Relaxed structures from a DFT study of these cases:
- an In vacancy with added H near the interface of amorphous HfO2 on amorphous In2O3
- an In vacancy near the interface of amorphous HfO2 on amorphous In2O3

They can include metastable forms and reference structures, such as a clean host or a free molecule. Learned potentials proposed many of the starting structures, and made any amorphous part.

A periodic cell (Hf40In51O158, charge -2, net moment 1 μB), relaxed in r2SCAN:
249
Lattice="11 0 0 0 11 0 0 0 26.2338" pbc="T T T"
O 10.912 9.496 0.03
Hf 7.72 8.195 0.223
O 5.903 9.514 0.174
Hf 5.445 5.61 0.271
O 9.534 7.158 0.251
O 0.012 4.596 0.42
O 1.1 0.844 0.548
In 9.867 0.247 0.609
O 3.818 6.616 0.63
O 7.766 0.863 0.717
In 1.772 5.78 0.77
O 2.736 3.733 0.98
O 2.859 9.712 1.116
In 5.752 0.396 1.331
In 0.794 2.918 1.4
O 3.801 1.325 1.572
In 4.414 8.409 1.643
O 6.441 7.325 1.681
O 8.689 9.33 1.69
O 9.931 1.99 1.857
In 7.968 2.917 2.002
O 5.568 4.697 2.028
In 10.726 8.383 1.958
O 1.536 7.371 2.213
In 2.164 0.171 2.459
O 6.117 2.085 2.565
In 4.196 3.162 2.664
O 8.312 4.848 2.786
O 1.072 4.826 2.86
O 5.603 10.121 3.034
O 0.223 10.226 3.097
O 1.405 1.978 3.259
In 7.447 9.166 3.339
In 6.566 5.934 3.407
In 10.169 5.287 3.581
O 4.274 7.581 3.595
O 10.051 7.408 3.726
In 10.278 1.413 3.889
In 2.382 6.522 3.925
O 8.255 2.11 4.041
O 3.524 4.599 4.169
In 6.339 1.026 4.467
O 7.208 7.551 4.522
O 2.699 10.559 4.486
O 4.322 2.116 4.57
In 1.618 3.64 4.639
O 10.48 3.401 4.658
O 7.918 10.522 4.821
In 4.255 9.059 5.127
In 0.851 9.673 5.121
O 6.491 4.979 5.331
O 2.271 8.086 5.47
In 8.349 3.538 5.625
O 1.325 5.581 5.624
In 9.07 7.441 5.615
O 10.639 0.452 5.672
O 9.333 5.416 5.67
In 4.861 3.728 5.834
O 5.091 10.87 5.938
In 3.185 0.945 6.055
O 6.687 2.353 6.181
O 1.8 2.542 6.399
O 10.422 8.868 6.463
In 8.917 10.401 6.64
O 4.676 8.02 6.935
In 6.142 6.412 7.02
In 10.851 4.891 7.095
In 2.736 6.731 7.14
O 4.301 5.218 7.218
O 7.784 7.773 7.172
O 9.676 3.068 7.37
In 0.296 1.541 7.494
O 4.247 2.282 7.458
O 1.822 10.843 7.501
In 5.977 1.022 7.636
O 7.321 10.402 7.984
O 1.712 4.988 8.189
O 10.041 0.094 8.344
O 10.332 6.546 8.267
O 7.431 5.019 8.367
In 3.079 3.545 8.618
In 0.335 9.166 8.561
O 1.8 7.678 8.741
In 5.777 9.112 8.847
O 4.599 10.856 8.942
In 8.45 7.016 9.022
O 6.125 7.142 9.137
O 6.992 1.798 9.301
O 1.516 2.124 9.321
In 8.572 3.372 9.294
In 2.607 0.282 9.518
O 9.539 8.884 9.667
O 10.424 4.292 9.816
In 0.782 5.96 9.794
In 8.55 10.925 9.929
In 6.074 5.197 10.066
O 4.271 4.143 10.171
O 1.341 9.926 10.406
In 5.602 1.013 10.69
O 9.377 1.799 10.729
O 6.625 10.101 10.655
O 7.534 4.062 11.005
O 3.324 7.152 11.031
In 0.275 2.844 11.056
O 8.287 6.93 11.09
O 3.613 1.118 11.211
O 1.603 4.659 11.509
O 0.457 7.111 11.51
In 9.736 8.311 11.733
In 1.995 8.581 11.846
O 5.56 5.963 11.926
In 3.612 5.208 11.966
O 8.909 10.238 12.049
O 6.635 1.269 12.445
In 8.171 2.771 12.426
O 0.972 1.674 12.771
O 10.145 3.724 12.843
In 7.232 6.789 12.843
In 3.041 2.077 12.953
In 0.064 5.548 12.982
In 6.99 10.316 13.013
O 4.342 3.606 13.203
O 6.042 8.539 13.337
O 0.326 9.178 13.273
O 9.42 7.052 13.512
O 3.225 8.977 13.484
In 10.171 10.883 13.562
O 9.188 1.651 13.994
O 7.108 3.493 14.22
O 3.935 6.046 14.197
O 1.452 4.063 14.277
O 3.602 0.898 14.555
Hf 0.098 2.661 14.56
O 6.621 6.093 14.697
O 0.733 6.501 14.733
O 8.839 9.434 14.707
In 2.159 10.33 14.679
Hf 5.339 4.344 14.816
Hf 4.564 8.04 14.753
O 6.843 0.346 15.121
O 0.464 0.539 15.141
Hf 10.394 8.024 15.175
Hf 2.366 5.516 15.519
Hf 7.875 2.216 15.606
O 9.655 3.652 15.651
O 1.178 8.836 15.744
O 3.534 3.859 15.943
O 6.154 8.436 15.987
O 3.81 9.721 16.046
Hf 4.88 0.593 16.166
O 5.846 2.58 16.295
O 9.199 6.557 16.321
O 3.341 7.176 16.352
Hf 8.047 10.098 16.493
O 9.104 0.843 16.57
O 0.876 2.445 16.59
Hf 7.106 6.83 16.564
O 5.657 5.327 16.775
O 10.043 9.434 16.951
Hf 9.382 4.725 17.29
Hf 0.073 0.745 17.365
O 1.702 5.073 17.386
Hf 2.294 8.552 17.376
O 8.018 3.227 17.477
O 6.208 10.725 17.481
O 3.627 1.15 17.608
Hf 2.542 3.128 17.637
O 7.861 8.384 17.814
O 1.498 10.412 17.919
Hf 6.216 3.949 18.03
O 0.663 7.51 18.148
O 7.635 5.593 18.295
O 4.375 3.4 18.574
O 10.592 4.452 18.8
Hf 9.922 8.626 18.823
O 8.444 10.423 18.812
O 10.083 1.554 19.02
O 1.496 1.682 18.959
Hf 6.556 9.68 19.123
O 3.189 9.04 19.213
Hf 2.914 0.158 19.371
Hf 1.202 5.84 19.371
O 5.837 7.825 19.39
O 2.118 3.906 19.641
O 3.144 6.272 19.599
O 9.077 7.166 19.909
O 4.96 10.737 19.912
Hf 0.24 2.929 20.121
O 6.105 4.464 20.11
Hf 7.144 6.397 20.239
O 10.477 9.895 20.269
Hf 8.946 0.6 20.413
Hf 4.074 3.654 20.534
Hf 4.028 7.665 20.544
O 7.201 1.793 20.578
O 0.525 7.426 20.68
O 3.645 1.695 20.811
O 7.182 10.225 21.057
O 0.289 4.922 21.194
O 1.928 10.734 21.214
O 9.59 2.484 21.321
O 8.428 5.124 21.304
Hf 5.632 0.761 21.545
O 5.489 6.664 21.569
Hf 7.444 3.474 21.822
Hf 9.902 6.53 21.845
Hf 0.855 9.094 21.762
O 1.094 2.473 21.994
O 3.208 4.73 21.983
O 7.823 7.591 21.984
O 2.792 8.03 22.09
O 5.375 2.832 22.159
O 9.33 0.123 22.365
O 10.023 8.525 22.657
O 4.263 10.902 22.719
Hf 2.493 1.058 22.816
Hf 8.059 9.558 22.876
Hf 1.32 4.451 23.03
O 6.479 4.764 23.206
Hf 10.252 1.784 23.264
O 0.604 6.441 23.265
Hf 6.578 6.775 23.423
O 6.796 0.294 23.492
O 8.222 2.728 23.47
Hf 4.451 4.403 23.618
O 6.187 8.804 23.629
O 0.829 0.576 23.793
O 3.004 2.821 23.814
O 9.133 6.293 23.887
O 1.17 9.01 23.855
O 10.75 3.657 24.009
O 4.647 6.415 24.12
Hf 2.649 7.298 24.07
O 2.538 5.232 24.468
Hf 5.062 10.285 24.536
Hf 10.485 7.87 24.709
O 8.603 9.032 24.804
O 3.163 0.435 24.859
O 3.546 8.925 24.897
O 9.398 1.093 24.99
Hf 7.476 1.761 25.087
In 9.424 4.795 25.355
O 5.51 1.164 25.536
O 4.971 3.922 25.522
O 6.927 6.563 25.482
O 1.291 7.346 25.65
Hf 1.831 10.088 25.58
In 3.558 2.261 25.87
O 7.919 3.543 26.128

A periodic cell (Hf40In51O158, charge -1), relaxed in r2SCAN:
249
Lattice="11 0 0 0 11 0 0 0 26.2338" pbc="T T T"
O 9.534 7.118 0.191
Hf 7.697 8.187 0.181
O 5.903 9.481 0.169
O 0.075 4.588 0.399
Hf 5.61 5.497 0.361
In 1.877 5.734 0.479
In 9.874 0.264 0.617
O 1.083 0.816 0.58
O 3.96 6.508 0.574
O 7.753 0.896 0.751
O 2.753 3.708 1.002
O 2.865 9.651 1.113
In 5.755 0.352 1.376
In 0.796 2.955 1.49
O 3.796 1.277 1.596
In 4.451 8.343 1.564
O 6.535 7.2 1.652
O 8.68 9.271 1.657
O 9.911 2.006 1.894
In 10.713 8.248 1.864
O 1.522 7.201 2.014
In 7.926 2.899 2.108
O 5.625 4.561 2.112
In 2.148 0.114 2.461
O 6.104 1.976 2.688
In 4.178 3.057 2.733
O 8.35 4.816 2.883
O 1.053 4.717 2.977
O 5.578 9.978 3.006
O 0.207 10.111 2.976
O 1.417 1.916 3.293
In 7.454 9.091 3.306
In 6.561 5.872 3.466
O 4.325 7.394 3.462
In 2.406 6.337 3.685
In 10.192 5.218 3.772
O 10.143 7.381 3.772
In 10.261 1.386 3.892
O 8.219 2.054 4.161
O 3.514 4.472 4.219
O 7.22 7.505 4.525
O 2.66 10.41 4.477
In 6.332 0.896 4.598
O 4.3 1.942 4.668
O 10.453 3.296 4.733
In 1.582 3.532 4.759
O 7.95 10.447 4.785
In 0.781 9.434 4.92
In 4.204 8.85 5.022
O 2.185 7.86 5.183
O 6.518 4.833 5.359
O 10.807 0.395 5.601
In 9.058 7.397 5.613
O 1.156 5.404 5.728
In 4.955 3.513 5.842
In 8.318 3.45 5.754
O 9.341 5.359 5.833
O 5.03 10.618 5.964
In 3.162 0.727 6.103
O 6.594 2.12 6.382
O 10.414 8.842 6.448
O 1.975 2.465 6.493
In 9.082 10.522 6.523
O 4.493 7.526 6.659
In 2.663 6.382 6.823
In 6.14 6.194 7.107
O 4.252 4.807 7.246
O 7.8 7.441 7.189
O 9.69 2.979 7.395
In 0.387 1.538 7.526
In 10.721 4.961 7.452
O 7.335 10.033 7.633
O 1.797 10.777 7.586
In 5.826 0.471 7.882
O 4.088 1.68 7.988
O 9.997 0.191 8.283
O 1.763 4.971 8.306
O 7.346 4.785 8.358
O 2.149 7.731 8.391
O 10.553 6.844 8.487
In 0.578 9.175 8.497
In 3.161 3.478 8.618
In 8.595 7.623 9.021
O 7.517 9.603 9.024
O 5.739 6.996 9.059
In 4.103 8.19 9.083
O 4.546 10.178 9.085
In 8.551 3.246 9.223
O 7.059 1.45 9.33
O 1.531 2.124 9.367
In 2.866 0.371 9.512
O 10.384 4.37 9.668
In 1.115 6.136 9.881
O 9.972 9.103 9.875
In 8.757 0.059 10.01
In 6.341 5.388 10.149
O 4.51 4.034 10.188
O 1.704 9.835 10.328
O 9.483 1.887 10.79
In 5.648 2.239 10.789
O 3.159 7.101 10.843
O 7.29 3.698 10.923
In 0.34 2.976 10.975
O 8.162 7.079 10.976
O 3.807 1.323 11.171
O 1.696 4.667 11.491
O 0.474 7.112 11.613
In 9.762 8.336 11.798
In 3.732 5.314 11.907
In 2.04 8.574 11.906
O 8.717 10.246 12.04
O 5.76 5.827 12.081
O 6.723 1.33 12.325
In 8.265 2.851 12.496
O 0.974 1.764 12.762
O 10.155 3.809 12.794
In 3.036 2.128 12.916
In 7.225 7.014 12.888
In 0.121 5.579 13.026
O 4.384 3.633 13.147
O 5.98 8.732 13.227
O 0.255 9.242 13.24
In 6.944 10.524 13.229
O 9.326 7.115 13.506
O 3.212 9.011 13.536
In 10.123 10.944 13.525
O 9.194 1.714 14.022
O 3.849 6.117 14.104
O 7.136 3.651 14.25
O 1.418 4.161 14.269
O 3.615 0.977 14.546
Hf 0.113 2.706 14.558
O 6.382 6.388 14.715
O 8.8 9.559 14.691
In 2.173 10.425 14.698
Hf 5.318 4.483 14.759
O 0.652 6.571 14.791
Hf 4.61 8.091 14.756
O 6.825 0.474 15.149
O 0.442 0.595 15.115
Hf 10.353 8.127 15.194
Hf 2.346 5.602 15.504
O 9.657 3.723 15.645
Hf 7.876 2.329 15.65
O 1.157 8.919 15.706
O 3.537 3.965 15.902
O 6.226 8.637 15.939
O 3.808 9.8 16.063
Hf 4.861 0.684 16.199
O 5.854 2.653 16.317
O 9.094 6.638 16.276
O 3.364 7.253 16.316
Hf 8.025 10.173 16.525
O 9.095 0.924 16.577
O 0.893 2.513 16.55
Hf 7.06 6.958 16.614
O 5.669 5.388 16.755
O 9.996 9.442 16.925
Hf 9.359 4.822 17.274
Hf 2.277 8.63 17.34
Hf 0.065 0.852 17.374
O 1.699 5.147 17.368
O 8.028 3.311 17.498
O 6.203 10.842 17.513
O 3.603 1.24 17.614
Hf 2.534 3.222 17.634
O 7.836 8.469 17.837
O 1.457 10.486 17.896
Hf 6.203 4.02 18.025
O 0.643 7.571 18.09
O 7.619 5.671 18.293
O 4.352 3.5 18.559
O 10.578 4.536 18.77
Hf 9.926 8.691 18.842
O 8.444 10.497 18.806
O 1.469 1.772 18.928
O 10.062 1.639 19.026
Hf 6.544 9.754 19.137
O 3.152 9.129 19.157
Hf 1.181 5.917 19.348
O 5.815 7.887 19.301
Hf 2.887 0.235 19.371
O 2.099 3.985 19.629
O 3.119 6.357 19.553
O 9.036 7.259 19.904
O 4.921 10.756 19.943
Hf 0.213 3.013 20.124
O 6.084 4.521 20.106
Hf 7.12 6.46 20.233
O 10.465 9.992 20.26
Hf 8.924 0.676 20.421
Hf 4.056 3.723 20.532
Hf 4.012 7.762 20.467
O 7.171 1.854 20.583
O 0.471 7.515 20.606
O 3.642 1.764 20.773
O 7.171 10.288 21.053
O 0.263 4.99 21.173
O 1.9 10.828 21.192
O 9.558 2.56 21.331
O 8.411 5.181 21.273
O 5.46 6.762 21.487
Hf 5.604 0.825 21.559
Hf 0.834 9.174 21.723
Hf 7.423 3.539 21.826
Hf 9.879 6.587 21.829
O 1.079 2.555 21.979
O 3.176 4.781 21.989
O 7.792 7.634 21.992
O 2.767 8.143 21.995
O 5.342 2.893 22.163
O 9.296 0.194 22.373
O 10.002 8.588 22.62
O 4.226 10.984 22.733
Hf 2.442 1.119 22.835
Hf 8.036 9.617 22.876
Hf 1.29 4.505 23.017
O 6.433 4.844 23.16
O 0.661 6.535 23.179
Hf 10.202 1.864 23.287
Hf 6.466 6.858 23.378
O 6.761 0.363 23.501
O 8.164 2.797 23.498
Hf 4.427 4.437 23.623
O 6.153 8.882 23.604
O 0.775 0.679 23.79
O 2.979 2.865 23.829
O 1.163 9.115 23.789
O 9.227 6.327 23.868
O 4.543 6.484 23.934
O 10.714 3.743 23.994
Hf 2.631 7.375 23.95
O 2.487 5.284 24.512
Hf 5.033 10.345 24.531
Hf 10.485 7.932 24.649
O 8.588 9.054 24.781
O 3.117 0.452 24.88
O 3.544 8.95 24.852
O 9.361 1.181 25.026
Hf 7.443 1.841 25.136
In 9.424 4.883 25.425
O 6.892 6.576 25.404
O 4.988 3.927 25.503
O 5.493 1.169 25.589
O 1.321 7.464 25.569
Hf 1.822 10.056 25.609
In 3.545 2.257 25.892
O 7.854 3.645 26.199
O 10.873 9.497 26.218

A periodic cell (Hf40In51O158, charge -1), relaxed in r2SCAN:
249
Lattice="11 0 0 0 11 0 0 0 26.2338" pbc="T T T"
O 9.523 7.098 0.232
Hf 7.685 8.102 0.236
O 5.789 9.379 0.288
O 0.009 4.548 0.429
Hf 5.737 5.373 0.361
O 1.024 0.827 0.545
In 1.869 5.628 0.483
O 4.005 6.312 0.466
In 9.794 0.199 0.646
O 7.708 0.847 0.737
O 2.72 3.637 0.982
O 2.731 9.699 1.057
In 4.119 8.197 1.294
In 5.722 0.261 1.425
In 0.753 2.88 1.426
O 3.787 1.24 1.614
O 6.646 6.985 1.605
O 8.655 9.283 1.668
In 10.79 8.232 1.849
O 9.881 1.933 1.923
O 1.656 7.202 1.972
In 7.914 2.825 2.094
O 5.657 4.474 2.131
In 2.102 0.127 2.442
O 6.125 1.909 2.683
In 4.229 2.999 2.751
O 8.369 4.73 2.838
O 1.075 4.721 2.924
O 0.216 10.089 2.999
O 1.363 1.915 3.261
O 4.289 7.476 3.27
O 5.665 10.123 3.267
In 6.627 5.81 3.441
In 7.508 9.124 3.366
In 10.194 5.209 3.645
In 2.42 6.356 3.735
O 10.211 7.357 3.725
In 10.277 1.394 3.953
O 8.247 2.04 4.172
O 3.564 4.455 4.183
O 7.303 7.452 4.458
O 2.67 10.516 4.463
In 6.362 0.888 4.633
O 4.374 1.944 4.7
In 1.64 3.533 4.671
In 4.242 9.004 4.75
O 10.492 3.338 4.793
O 7.989 10.428 4.894
In 0.825 9.483 4.958
O 2.28 7.954 5.18
O 6.525 4.817 5.375
O 1.38 5.485 5.617
In 9.122 7.416 5.604
O 10.774 0.392 5.677
In 8.368 3.462 5.737
O 9.328 5.384 5.687
In 4.851 3.576 5.923
O 5.032 10.592 6.122
In 3.205 0.775 6.159
O 6.704 2.216 6.357
O 1.869 2.42 6.381
O 4.685 7.739 6.419
O 10.465 8.835 6.448
In 9.083 10.438 6.635
In 2.767 6.59 6.935
In 6.205 6.228 7.01
In 10.912 4.89 7.081
O 7.734 7.77 7.09
O 4.313 5.08 7.243
O 9.746 3.115 7.517
In 0.392 1.553 7.57
O 4.197 2.205 7.63
O 1.881 10.847 7.671
O 7.237 10.337 7.775
In 5.93 1.092 7.973
In 5.384 9.024 7.961
O 10.365 6.51 8.223
O 1.74 4.931 8.253
O 10.01 0.177 8.383
O 1.92 7.722 8.423
O 7.571 5.199 8.503
In 0.621 9.305 8.546
In 3.154 3.589 8.83
O 5.773 7.232 8.874
In 8.591 7.359 8.925
O 4.693 10.657 8.957
O 7.469 9.787 9.142
O 7.17 1.842 9.432
O 1.582 2.082 9.363
In 8.719 3.617 9.413
In 2.866 0.324 9.684
In 0.918 6.197 9.732
O 9.985 8.797 9.703
In 8.646 0.302 10.058
O 4.687 4.141 10.137
O 10.537 4.518 10.113
In 6.274 5.664 10.147
O 1.617 9.879 10.486
O 9.529 2.017 10.829
O 2.775 6.685 10.884
In 5.699 2.479 11.044
O 8.071 7.147 10.962
In 0.437 2.906 11.077
O 7.356 4 11.087
O 3.914 1.36 11.185
O 2.237 3.815 11.603
O 0.329 6.971 11.647
In 9.729 8.351 11.71
In 2.048 8.366 11.838
In 3.731 5.243 11.987
O 5.58 6.17 11.982
O 8.839 10.297 11.954
O 6.917 1.316 12.255
In 8.321 2.926 12.56
O 0.877 1.564 12.834
In 3.003 2.257 12.866
O 10.217 3.773 12.919
In 7.162 7.074 12.893
O 4.675 3.548 13.107
In 10.785 5.664 13.172
O 6.002 8.827 13.274
O 0.197 9.173 13.264
In 7.107 10.544 13.275
In 10.295 0.04 13.372
O 9.229 7.169 13.514
O 3.174 8.915 13.485
O 9.199 1.685 14.062
O 3.839 6.02 14.131
O 7.206 3.7 14.315
O 1.42 4.132 14.278
O 3.565 1.04 14.502
Hf 0.125 2.677 14.624
In 2.193 10.422 14.608
O 6.332 6.381 14.712
Hf 4.613 8.075 14.733
O 8.77 9.638 14.66
Hf 5.33 4.433 14.83
O 0.579 6.566 14.863
O 6.803 0.507 15.162
O 0.446 0.555 15.187
Hf 10.354 8.233 15.155
Hf 2.314 5.573 15.488
Hf 7.889 2.323 15.676
O 9.68 3.713 15.688
O 1.171 8.95 15.686
O 3.525 3.93 15.911
O 6.217 8.627 15.948
O 3.826 9.81 15.975
Hf 4.832 0.677 16.156
O 5.847 2.681 16.307
O 9.057 6.631 16.269
O 3.342 7.255 16.282
Hf 8.003 10.179 16.52
O 9.079 0.917 16.622
O 0.885 2.503 16.599
Hf 7.047 6.954 16.621
O 5.656 5.393 16.797
O 9.98 9.436 16.908
Hf 9.349 4.837 17.286
Hf 2.25 8.605 17.323
Hf 0.061 0.814 17.374
O 1.714 5.133 17.379
O 8.025 3.314 17.521
O 6.176 10.839 17.506
O 3.585 1.204 17.599
Hf 2.534 3.2 17.643
O 7.831 8.468 17.839
O 1.427 10.442 17.937
Hf 6.202 4.012 18.047
O 0.633 7.558 18.087
O 7.609 5.67 18.316
O 4.359 3.445 18.576
O 10.575 4.524 18.774
Hf 9.901 8.675 18.834
O 8.43 10.485 18.819
O 1.471 1.743 18.95
O 10.057 1.609 19.048
O 3.179 9.113 19.117
Hf 6.528 9.751 19.132
Hf 1.18 5.891 19.341
O 5.814 7.882 19.306
Hf 2.878 0.21 19.365
O 2.095 3.96 19.637
O 3.111 6.345 19.554
O 9.022 7.255 19.919
O 4.913 10.751 19.953
Hf 0.201 2.985 20.122
O 6.077 4.498 20.126
Hf 7.108 6.447 20.24
O 10.441 9.957 20.273
Hf 8.92 0.647 20.438
Hf 4.053 3.686 20.541
Hf 3.994 7.759 20.459
O 7.166 1.828 20.603
O 0.461 7.483 20.602
O 3.618 1.731 20.812
O 7.157 10.26 21.073
O 0.249 4.951 21.176
O 1.889 10.784 21.194
O 8.408 5.157 21.272
O 9.55 2.528 21.354
O 5.436 6.75 21.468
Hf 5.604 0.796 21.573
Hf 0.812 9.135 21.721
Hf 7.416 3.521 21.836
Hf 9.877 6.55 21.827
O 1.056 2.504 21.985
O 3.163 4.746 21.982
O 7.773 7.601 22.02
O 2.751 8.132 21.999
O 5.339 2.861 22.176
O 9.29 0.156 22.398
O 9.985 8.545 22.631
O 4.223 10.934 22.743
Hf 2.447 1.095 22.81
Hf 8.031 9.576 22.897
Hf 1.286 4.461 23.005
O 6.409 4.836 23.148
O 0.68 6.501 23.144
Hf 10.194 1.824 23.302
Hf 6.397 6.853 23.364
O 6.751 0.35 23.529
O 8.161 2.791 23.521
Hf 4.406 4.412 23.624
O 6.125 8.875 23.627
O 0.785 0.624 23.817
O 2.968 2.835 23.81
O 1.128 9.064 23.804
O 9.271 6.269 23.884
O 4.483 6.472 23.881
O 10.726 3.691 24.013
Hf 2.579 7.332 23.955
O 2.471 5.23 24.506
Hf 4.994 10.308 24.548
Hf 10.454 7.875 24.668
O 8.555 8.999 24.8
O 3.118 0.454 24.857
O 3.486 8.914 24.914
O 9.338 1.161 25.047
Hf 7.403 1.789 25.124
In 9.399 4.806 25.401
O 6.883 6.549 25.352
O 5.019 3.836 25.471
Hf 1.728 10.14 25.525
O 5.475 1.082 25.626
O 1.256 7.34 25.574
In 3.563 2.232 25.89
O 7.775 3.648 26.204
O 10.848 9.472 26.227

A periodic cell (Hf40In51O158, charge -1), relaxed in r2SCAN:
249
Lattice="11 0 0 0 11 0 0 0 26.2338" pbc="T T T"
O 9.538 7.107 0.203
Hf 7.694 8.135 0.224
O 5.818 9.406 0.274
O 0.047 4.566 0.432
Hf 5.771 5.382 0.377
In 1.897 5.657 0.434
O 4.047 6.344 0.463
In 9.819 0.234 0.625
O 1.052 0.836 0.562
O 7.724 0.887 0.743
O 2.737 3.679 0.992
O 2.774 9.709 1.058
In 4.185 8.228 1.309
In 5.737 0.296 1.43
In 0.787 2.923 1.489
O 3.799 1.271 1.63
O 6.701 7.007 1.626
O 8.68 9.285 1.657
In 10.802 8.233 1.833
O 9.914 1.95 1.911
O 1.67 7.201 1.933
In 7.942 2.831 2.13
O 5.643 4.501 2.151
In 2.137 0.127 2.461
O 6.126 1.941 2.695
In 4.22 3.027 2.81
O 8.392 4.732 2.896
O 1.087 4.726 2.977
O 0.253 10.067 2.992
O 5.693 10.109 3.228
O 1.417 1.916 3.297
O 4.356 7.477 3.269
In 7.499 9.057 3.33
In 6.63 5.791 3.473
In 2.49 6.325 3.645
In 10.224 5.189 3.737
O 10.214 7.35 3.706
In 10.296 1.332 3.92
O 8.261 1.981 4.163
O 3.529 4.49 4.225
O 7.285 7.434 4.512
O 2.702 10.44 4.466
In 6.388 0.838 4.602
O 4.372 1.959 4.716
O 10.476 3.272 4.728
In 1.617 3.541 4.766
In 4.295 8.924 4.836
O 8.041 10.359 4.839
In 0.864 9.421 4.951
O 2.295 7.844 5.125
O 6.58 4.737 5.375
O 10.838 0.33 5.625
In 9.16 7.402 5.555
In 8.426 3.419 5.741
O 1.23 5.404 5.773
O 9.418 5.373 5.808
O 5.034 10.611 6.034
In 3.19 0.731 6.133
In 5.032 3.405 6.05
O 6.76 2.062 6.392
O 1.933 2.413 6.464
O 4.711 7.577 6.452
O 10.52 8.786 6.485
In 9.105 10.423 6.588
In 2.793 6.359 6.816
In 6.293 6.174 7.016
O 7.945 7.463 7.165
O 4.335 4.894 7.275
O 9.777 3.083 7.439
In 10.827 5.003 7.429
In 0.389 1.491 7.528
O 4.253 1.96 7.73
O 7.284 10 7.694
O 1.813 10.746 7.661
In 5.919 0.625 7.855
O 2.502 7.868 8.215
O 9.824 0.364 8.261
O 7.439 4.816 8.358
O 1.819 4.982 8.361
In 4.491 8.477 8.441
In 0.733 8.938 8.532
O 10.722 6.837 8.599
In 3.17 3.476 8.723
O 5.837 7.051 8.942
In 8.651 7.624 9.029
O 4.595 10.404 9.033
O 7.471 9.57 9.091
In 8.597 3.258 9.251
O 7.092 1.502 9.376
O 1.546 2.034 9.352
In 2.788 0.274 9.627
O 10.467 4.344 9.791
O 10.022 9.122 9.826
In 8.727 0.049 10.016
In 6.322 5.403 10.071
In 1.06 5.821 10.108
O 4.624 4 10.166
O 1.7 9.688 10.411
O 9.472 1.861 10.828
In 5.668 2.232 10.845
O 7.325 3.754 10.94
O 2.875 6.766 10.895
In 0.339 2.832 11.013
O 8.216 7.106 10.989
O 3.789 1.333 11.167
O 2.026 4.046 11.475
O 0.372 6.886 11.791
In 9.805 8.334 11.778
In 3.781 5.227 11.94
O 5.72 5.971 11.948
In 2.039 8.354 11.936
O 8.765 10.24 12.032
O 6.764 1.31 12.341
In 8.252 2.857 12.513
O 0.87 1.607 12.817
In 2.934 2.293 12.82
O 10.155 3.771 12.806
In 7.167 7.064 12.857
O 4.495 3.602 13.172
O 5.969 8.784 13.239
In 10.707 5.621 13.341
O 0.216 9.201 13.261
In 7.035 10.523 13.29
In 10.219 0.023 13.418
O 3.18 8.973 13.523
O 9.219 7.192 13.577
O 9.173 1.712 14.054
O 3.834 6.095 14.114
O 7.158 3.71 14.26
O 1.349 4.19 14.268
O 3.54 1.085 14.498
Hf 0.087 2.692 14.606
In 2.179 10.479 14.624
O 6.345 6.409 14.707
Hf 4.598 8.094 14.746
O 8.774 9.659 14.706
Hf 5.31 4.474 14.816
O 0.558 6.603 14.949
O 6.787 0.531 15.171
O 0.413 0.593 15.167
Hf 10.338 8.26 15.229
Hf 2.314 5.615 15.494
Hf 7.853 2.368 15.649
O 9.653 3.796 15.625
O 1.157 9.003 15.691
O 3.494 3.976 15.908
O 6.193 8.668 15.943
O 3.798 9.854 16.007
Hf 4.806 0.718 16.153
O 5.824 2.728 16.29
O 9.061 6.692 16.296
O 3.327 7.287 16.292
Hf 7.993 10.243 16.545
O 9.061 0.985 16.612
O 0.85 2.538 16.581
Hf 7.034 7.003 16.618
O 5.633 5.441 16.787
O 9.991 9.529 16.948
Hf 9.339 4.877 17.273
Hf 2.25 8.661 17.324
Hf 0.036 0.849 17.384
O 1.694 5.171 17.376
O 8.008 3.365 17.484
O 6.154 10.884 17.512
O 3.573 1.258 17.599
Hf 2.51 3.238 17.641
O 7.828 8.52 17.827
O 1.427 10.494 17.936
Hf 6.185 4.061 18.036
O 0.62 7.606 18.071
O 7.599 5.71 18.303
O 4.338 3.506 18.562
O 10.557 4.563 18.765
O 8.408 10.541 18.82
O 1.452 1.789 18.942
Hf 9.908 8.717 18.853
O 10.04 1.656 19.047
O 3.17 9.161 19.118
Hf 6.514 9.793 19.136
Hf 1.167 5.936 19.331
O 5.806 7.918 19.285
Hf 2.87 0.258 19.37
O 3.096 6.391 19.542
O 2.081 4.004 19.632
O 9.001 7.301 19.915
O 4.903 10.787 19.962
Hf 0.189 3.032 20.123
O 6.065 4.54 20.113
Hf 7.098 6.486 20.238
O 10.433 10.014 20.274
Hf 8.905 0.695 20.443
Hf 3.99 7.8 20.447
Hf 4.044 3.73 20.534
O 7.155 1.873 20.602
O 0.438 7.54 20.578
O 3.613 1.778 20.8
O 7.15 10.302 21.074
O 0.24 5.001 21.165
O 1.88 10.836 21.191
O 8.4 5.197 21.262
O 9.54 2.575 21.354
O 5.433 6.801 21.459
Hf 5.597 0.84 21.579
Hf 0.81 9.184 21.718
Hf 7.409 3.563 21.839
Hf 9.865 6.596 21.824
O 1.052 2.556 21.98
O 3.159 4.787 21.977
O 7.77 7.639 22.021
O 2.743 8.18 21.978
O 5.33 2.905 22.172
O 9.281 0.205 22.4
O 9.983 8.592 22.622
O 4.213 10.982 22.744
Hf 2.437 1.142 22.823
Hf 8.027 9.622 22.897
Hf 1.278 4.509 22.996
O 6.402 4.881 23.138
O 0.684 6.555 23.125
Hf 10.186 1.877 23.306
Hf 6.392 6.896 23.366
O 6.742 0.395 23.526
O 8.148 2.832 23.523
Hf 4.402 4.45 23.625
O 6.128 8.918 23.623
O 0.775 0.683 23.817
O 2.968 2.877 23.817
O 1.136 9.121 23.792
O 9.279 6.309 23.873
O 4.477 6.514 23.861
Hf 2.586 7.385 23.934
O 10.718 3.749 24.006
O 2.472 5.276 24.496
Hf 4.999 10.355 24.545
Hf 10.464 7.921 24.651
O 8.565 9.039 24.795
O 3.118 0.493 24.864
O 3.499 8.956 24.892
O 9.334 1.213 25.047
Hf 7.402 1.849 25.142
In 9.421 4.874 25.435
O 6.881 6.584 25.35
O 5.032 3.869 25.466
Hf 1.75 10.16 25.547
O 5.482 1.119 25.634
O 1.272 7.392 25.552
In 3.568 2.263 25.912
O 7.779 3.706 26.224
O 10.857 9.496 26.216
